Relaxed structures: Im-3m Li(110) on F-43m ScPdSb(110)

13 cells of Li(110) on 4 of ScPdSb(110), with [3-31] along [1-1-2]; the film is strained by +4.6% and −2.4% in the plane and +0.4% along its normal. The learned potential PET-MAD placed the film on the substrate, for up to three pairs of terminations. DFT then relaxed up to 6 Å on each side of the interface, with the rest of the substrate held and the rest of the film rigid, and the same atoms of each slab alone.

The interface (Li65Pd40Sb40Sc40), relaxed in r2SCAN+rVV10:
185
Lattice="4.4745 6.3279 0 -13.4235 6.3279 0 0 0 46.08" pbc="T T F"
Sb -11.178 6.231 6.944
Sb -6.704 6.231 6.944
Sb -2.229 6.231 6.944
Sb 2.245 6.231 6.944
Pd 0.005 1.503 7.209
Sc -2.232 3.106 7.229
Pd -8.944 7.831 7.209
Pd -4.469 7.831 7.209
Pd 0.005 7.831 7.209
Sc -11.181 9.434 7.229
Sc -6.707 9.434 7.229
Sc -2.232 9.434 7.229
Sb -4.473 3.171 9.33
Sb 0.001 3.171 9.33
Sc -8.946 6.318 9.303
Sc -4.472 6.318 9.303
Sc 0.003 6.318 9.303
Sb -8.948 9.499 9.33
Sb -4.473 9.499 9.33
Sc -8.946 12.646 9.303
Pd -6.712 4.744 9.366
Pd -2.237 4.744 9.366
Pd 2.237 4.744 9.366
Pd -6.712 11.072 9.366
Pd 0 1.582 11.571
Sc -6.712 3.164 11.571
Sc -2.237 3.164 11.571
Sc 2.237 3.164 11.571
Sb -11.186 6.328 11.571
Sb -6.712 6.328 11.571
Sb -2.237 6.328 11.571
Sb 2.237 6.328 11.571
Pd -8.949 7.91 11.571
Pd -4.475 7.91 11.571
Pd 0 7.91 11.571
Sc -6.712 9.492 11.571
Sc 0 0 13.808
Sb -4.475 3.164 13.808
Sb 0 3.164 13.808
Pd -6.712 4.746 13.808
Pd -2.237 4.746 13.808
Pd 2.237 4.746 13.808
Sc -8.949 6.328 13.808
Sc -4.475 6.328 13.808
Sc 0 6.328 13.808
Sb -8.949 9.492 13.808
Sb -4.475 9.492 13.808
Pd -6.712 11.074 13.808
Pd 0 1.582 16.046
Sc -6.712 3.164 16.046
Sc -2.237 3.164 16.046
Sc 2.237 3.164 16.046
Sb -11.186 6.328 16.046
Sb -6.712 6.328 16.046
Sb -2.237 6.328 16.046
Sb 2.237 6.328 16.046
Pd -8.949 7.91 16.046
Pd -4.475 7.91 16.046
Pd 0 7.91 16.046
Sc -6.712 9.492 16.046
Sc 0 0 18.283
Sb -4.475 3.164 18.283
Sb 0 3.164 18.283
Pd -6.712 4.746 18.283
Pd -2.237 4.746 18.283
Pd 2.237 4.746 18.283
Sc -8.949 6.328 18.283
Sc -4.475 6.328 18.283
Sc 0 6.328 18.283
Sb -8.949 9.492 18.283
Sb -4.475 9.492 18.283
Pd -6.712 11.074 18.283
Pd 0 1.582 20.52
Sc -6.712 3.164 20.52
Sc -2.237 3.164 20.52
Sc 2.237 3.164 20.52
Sb -11.186 6.328 20.52
Sb -6.712 6.328 20.52
Sb -2.237 6.328 20.52
Sb 2.237 6.328 20.52
Pd -8.949 7.91 20.52
Pd -4.475 7.91 20.52
Pd 0 7.91 20.52
Sc -6.712 9.492 20.52
Sb -4.483 3.172 22.734
Sb 0.008 3.175 22.747
Pd -2.24 4.739 22.742
Sc -13.419 6.331 22.748
Sc -8.949 6.326 22.744
Sc -4.488 6.316 22.739
Sc 0.003 6.311 22.721
Sb -8.944 9.5 22.749
Pd -6.721 4.737 22.756
Pd 2.249 4.743 22.758
Sb -4.484 9.492 22.752
Pd -6.711 11.075 22.756
Pd -8.94 7.909 24.939
Pd -4.498 7.886 24.94
Pd -0.006 7.879 24.888
Pd 0.019 1.603 24.952
Sc -2.236 3.162 24.982
Sc 2.253 3.2 25.046
Sb -11.173 6.341 24.973
Sb -6.74 6.289 25
Sb -2.251 6.328 24.951
Sb 2.253 6.329 24.978
Sc -6.709 9.515 25.023
Sc -2.265 9.493 25.022
Sc -4.519 6.21 27.074
Sc -13.392 6.338 27.111
Sc -8.957 6.299 27.145
Sc -0.003 6.272 27.06
Sb -4.468 3.084 27.173
Pd -2.244 4.778 27.175
Sb -8.876 9.455 27.244
Sb -0.016 3.111 27.341
Pd 2.277 4.842 27.301
Sb -4.53 9.325 27.316
Pd -6.691 11.196 27.271
Pd -6.767 4.755 27.353
Li -2.046 8.294 28.599
Li -10.994 8.663 28.7
Li -2.535 1.948 28.793
Li -6.788 9.481 29.213
Li -6.932 6.654 29.414
Li -8.351 4.311 29.602
Li -5.135 4.388 29.565
Li 0.956 4.798 29.607
Li -9.484 11.061 29.566
Li -2.177 5.101 29.685
Li -11.059 5.95 29.752
Li -4.349 7.65 29.835
Li 0.003 1.816 29.869
Li -8.962 7.896 31.435
Li -0.438 6.627 31.739
Li 2.716 6.725 31.834
Li -3.875 3.078 31.994
Li -6.451 5.58 32.015
Li -2.616 9.002 32.029
Li -0.901 3.563 32.109
Li 2.147 3.731 32.052
Li -3.487 6.043 32.122
Li -5.853 8.515 32.087
Li -8.138 10.732 32.135
Li -9.529 5.005 32.156
Li -12.046 7.291 32.18
Li -3.018 1.644 34.487
Li 0.08 2.131 34.487
Li -5.427 4.078 34.487
Li -2.33 4.565 34.487
Li 0.768 5.051 34.487
Li 3.866 5.538 34.487
Li -10.934 6.025 34.487
Li -7.837 6.512 34.487
Li -4.739 6.998 34.487
Li -1.641 7.485 34.487
Li -10.246 8.946 34.487
Li -7.148 9.432 34.487
Li -4.051 9.919 34.487
Li -4.225 2.86 36.914
Li -1.127 3.347 36.914
Li 1.971 3.834 36.914
Li -9.732 4.808 36.914
Li -6.634 5.294 36.914
Li -3.536 5.781 36.914
Li -0.439 6.268 36.914
Li 2.659 6.755 36.914
Li -12.141 7.241 36.914
Li -9.043 7.728 36.914
Li -5.946 8.215 36.914
Li -2.848 8.702 36.914
Li -8.355 10.649 36.914
Li -3.018 1.65 39.286
Li 0.08 2.137 39.286
Li -5.427 4.084 39.286
Li -2.33 4.571 39.286
Li 0.768 5.057 39.286
Li 3.866 5.544 39.286
Li -10.934 6.031 39.286
Li -7.837 6.518 39.286
Li -4.739 7.004 39.286
Li -1.641 7.491 39.286
Li -10.246 8.951 39.286
Li -7.148 9.438 39.286
Li -4.051 9.925 39.286

The strained slab of Im-3m Li(110) alone (Li65), relaxed in r2SCAN+rVV10:
65
Lattice="4.4745 6.3279 0 -13.4235 6.3279 0 0 0 23.04" pbc="T T F"
Li -2.544 2.161 6.729
Li 0.545 2.645 6.718
Li -8.043 4.12 6.745
Li -4.961 4.601 6.73
Li -1.86 5.084 6.72
Li -10.46 6.529 6.722
Li -7.365 7.028 6.748
Li -4.267 7.528 6.711
Li -6.681 9.951 6.736
Li -9.095 12.376 6.737
Li 1.248 5.56 6.763
Li -1.173 8.003 6.753
Li -9.787 9.448 6.761
Li -3.955 3.145 9.112
Li -0.849 3.641 9.101
Li 2.236 4.109 9.126
Li -9.459 5.081 9.112
Li -6.36 5.569 9.123
Li -3.259 6.074 9.094
Li -0.164 6.553 9.118
Li 2.939 7.046 9.117
Li -11.861 7.509 9.102
Li -8.76 7.995 9.118
Li -5.67 8.494 9.109
Li -2.577 8.986 9.117
Li -8.09 10.915 9.116
Li -3.025 1.605 11.53
Li 0.073 2.092 11.53
Li -5.434 4.039 11.53
Li -2.336 4.526 11.53
Li 0.761 5.013 11.53
Li 3.859 5.5 11.53
Li -10.941 5.986 11.53
Li -7.843 6.473 11.53
Li -4.746 6.96 11.53
Li -1.648 7.447 11.53
Li -10.253 8.907 11.53
Li -7.155 9.394 11.53
Li -4.057 9.88 11.53
Li -4.231 2.822 13.957
Li -1.134 3.309 13.957
Li 1.964 3.795 13.957
Li -9.739 4.769 13.957
Li -6.641 5.255 13.957
Li -3.543 5.742 13.957
Li -0.445 6.229 13.957
Li 2.652 6.716 13.957
Li -12.148 7.203 13.957
Li -9.05 7.689 13.957
Li -5.952 8.176 13.957
Li -2.855 8.663 13.957
Li -8.362 10.61 13.957
Li -3.025 1.611 16.329
Li 0.073 2.098 16.329
Li -5.434 4.045 16.329
Li -2.336 4.532 16.329
Li 0.761 5.019 16.329
Li 3.859 5.505 16.329
Li -10.941 5.992 16.329
Li -7.843 6.479 16.329
Li -4.746 6.966 16.329
Li -1.648 7.452 16.329
Li -10.253 8.913 16.329
Li -7.155 9.399 16.329
Li -4.057 9.886 16.329
